Relaxed point defects in LiNa7 (Fm-3m)

Each is one defect in a periodic cell, named by the atoms that it adds and removes. Nearby atoms may have rearranged, and its site needn't be the most stable one. Unless it was free, the lattice is the bulk crystal's, which may come from another functional.

One Li vacancy (Li5Na42), relaxed in r2SCAN:
47
Lattice="10.4466 -5.2233 5.2233 0 10.4466 -10.4466 -15.6699 10.4466 5.2233" pbc="T T T"
Na 0.001 7.81 -7.81
Na -2.638 10.446 -7.808
Li 0 5.223 -5.223
Na 5.205 5.223 -5.223
Na -2.607 7.838 -5.228
Na 2.608 7.837 -5.229
Li -5.223 10.447 -5.223
Na -0.001 10.447 -5.206
Na -7.83 13.062 -5.217
Li -10.447 15.67 -5.223
Na -13.032 18.256 -5.222
Na -0.001 2.636 -2.636
Na 5.223 2.612 -2.612
Na -2.608 5.217 -2.609
Na 2.607 5.219 -2.608
Na 0 7.835 -2.612
Na 5.228 7.831 -2.617
Na -7.835 10.447 -2.612
Na -2.616 10.452 -2.608
Na -5.223 13.032 -2.638
Na -10.442 13.063 -2.608
Na -13.062 15.676 -2.614
Na -7.861 15.672 -2.637
Na 5.241 0 0
Na 2.638 2.638 0
Li -5.223 5.223 0
Na 0.001 5.24 0.001
Na -2.612 7.835 0
Li -10.447 10.447 0
Na -5.224 10.43 -0.001
Na -7.861 13.032 0
Na 5.223 -2.612 2.612
Na 2.638 -0.002 2.637
Na 0 2.638 2.638
Na 5.219 2.607 2.608
Na -7.835 5.223 2.612
Na -2.607 5.217 2.608
Na -10.451 7.839 2.617
Na -5.223 7.835 2.612
Na -13.032 10.447 2.585
Na -7.831 10.451 2.608
Na 7.809 -2.586 5.222
Na -2.612 2.612 5.223
Na 2.607 2.608 5.217
Na -5.223 5.222 5.206
Na -7.831 7.833 5.229
Na -2.616 7.832 5.228
